Relaxed structures: InP/In0.0625Al0.75Ga0.1875As on InP(110)

Each layer is strained to the substrate's lattice, and an alloy is one quasirandom cell.

Bulk In0.0625Al0.75Ga0.1875As, strained in its (110) plane (12 Al, 16 As, 3 Ga and 1 In atoms), relaxed in r2SCAN+rVV10:
32
Lattice="8.3226 0 0 0 11.77 0 0 0 7.9089" pbc="T T T"
As 2.18 4.344 0.993
As 6.14 4.344 0.988
In -0.001 5.842 0.988
Al 4.161 5.865 0.987
As 2.082 10.318 0.989
As 6.242 10.319 0.988
Al 0.002 11.748 0.99
Al 4.161 11.753 0.989
As -0.001 1.489 2.961
As 4.162 1.468 2.98
Al 2.095 2.896 2.985
Al 6.227 2.903 2.985
As 4.16 7.374 2.965
As 0 7.459 3.045
Al 2.092 8.833 2.979
Al 6.23 8.833 2.979
As 2.082 4.433 4.937
As 6.242 4.435 4.943
Ga 0.001 5.884 4.945
Al 4.163 5.873 4.945
As 2.095 10.335 4.943
As 6.227 10.336 4.943
Ga 0.001 11.76 4.944
Al 4.16 11.751 4.942
As 0 7.46 6.842
As 4.166 1.465 6.906
As 8.319 1.486 6.926
Ga 2.094 2.903 6.899
Al 6.227 2.906 6.9
As 4.162 7.377 6.921
Al 2.093 8.833 6.908
Al 6.23 8.834 6.907

A superlattice of the two layers (24 Al, 32 As, 6 Ga, 34 In and 32 P atoms), relaxed in r2SCAN:
128
Lattice="8.3226 0 0 0 11.77 0 0 0 32.4631" pbc="T T T"
P 2.08 4.32 0.971
P 6.244 4.321 0.973
In 0.002 5.816 1.034
In 4.161 5.82 1.011
P 2.082 10.204 0.973
P 6.242 10.205 0.973
In 0.002 11.704 1.015
In 4.161 11.708 1.017
P 0.001 1.383 3.112
P 4.162 1.384 3.113
In 2.082 2.861 3.076
In 6.242 2.861 3.079
P 0.001 7.271 3.121
P 4.162 7.267 3.11
In 2.082 8.747 3.082
In 6.242 8.747 3.081
P 2.081 4.326 5.17
P 6.242 4.326 5.171
In 0.001 5.801 5.196
In 4.162 5.802 5.196
P 2.082 10.214 5.172
P 6.242 10.213 5.172
In 0 11.688 5.197
In 4.162 11.688 5.195
P 0.001 1.386 7.282
P 4.162 1.387 7.277
In 2.082 2.86 7.261
In 6.242 2.86 7.261
P 0.001 7.277 7.27
P 4.162 7.272 7.281
In 2.082 8.748 7.261
In 6.242 8.748 7.261
P 2.081 4.33 9.346
P 6.243 4.33 9.346
In 0.001 5.802 9.345
P 2.082 10.216 9.348
P 6.241 10.216 9.348
In 4.162 5.805 9.369
In 0.001 11.69 9.371
In 4.162 11.692 9.364
P 4.162 1.397 11.446
In 2.08 2.866 11.433
In 6.244 2.866 11.433
P 0.001 7.268 11.425
In 2.082 8.741 11.428
In 6.242 8.741 11.428
P 0.001 1.388 11.461
P 4.162 7.263 11.466
P 2.081 4.321 13.528
P 6.243 4.321 13.528
In 0 5.804 13.511
P 2.087 10.221 13.502
P 6.237 10.221 13.502
In 4.162 11.69 13.523
In 4.162 5.803 13.566
In 0 11.69 13.553
P 0 7.342 15.54
In 2.097 2.842 15.605
In 6.227 2.841 15.605
In 2.099 8.789 15.605
In 6.224 8.79 15.606
P 4.161 1.33 15.654
P 0 1.363 15.676
P 4.161 7.259 15.68
Al 0 0.044 17.643
Al 4.161 0.04 17.64
In 0 5.913 17.627
Al 4.161 5.933 17.643
As 2.184 4.445 17.698
As 6.138 4.445 17.697
As 2.08 10.419 17.7
As 6.242 10.419 17.7
As 4.161 1.549 19.619
As 8.322 1.575 19.603
As 4.16 7.461 19.61
Al 2.095 2.976 19.658
Al 6.226 2.98 19.66
As 0 7.541 19.684
Al 2.093 8.911 19.654
Al 6.229 8.911 19.655
Ga 0.001 0.071 21.589
Al 4.159 0.062 21.588
As 2.083 4.514 21.604
As 6.239 4.515 21.61
Ga 0.001 5.962 21.591
Al 4.163 5.954 21.591
As 2.094 10.416 21.611
As 6.227 10.417 21.612
As 8.322 7.538 23.495
As 4.166 1.544 23.556
As 8.318 1.568 23.572
Ga 2.094 2.983 23.563
Al 6.226 2.986 23.564
As 4.161 7.457 23.567
Al 2.092 8.913 23.571
Al 6.229 8.913 23.571
Al 0.001 0.058 25.542
Al 4.16 0.059 25.545
Al 4.161 5.947 25.541
As 2.18 4.427 25.566
As 6.138 4.425 25.561
In 8.321 5.925 25.561
As 2.08 10.398 25.56
As 6.242 10.399 25.559
As 4.161 1.539 27.535
As 8.321 1.572 27.505
As 4.159 7.464 27.509
Al 2.096 2.973 27.552
Al 6.224 2.979 27.554
As 8.321 7.549 27.622
Al 2.093 8.921 27.555
Al 6.227 8.921 27.556
Ga 0.001 0.072 29.483
Al 4.159 0.066 29.509
As 2.083 4.524 29.497
As 6.239 4.524 29.505
Ga 0 5.962 29.512
Al 4.163 5.958 29.476
As 2.089 10.416 29.532
As 6.232 10.417 29.533
As 4.165 1.611 31.424
As 8.319 1.602 31.42
As 4.162 7.486 31.41
Ga 2.078 3.004 31.465
Al 6.243 3.009 31.471
As 0 7.483 31.453
Al 2.079 8.878 31.479
Al 6.243 8.879 31.479
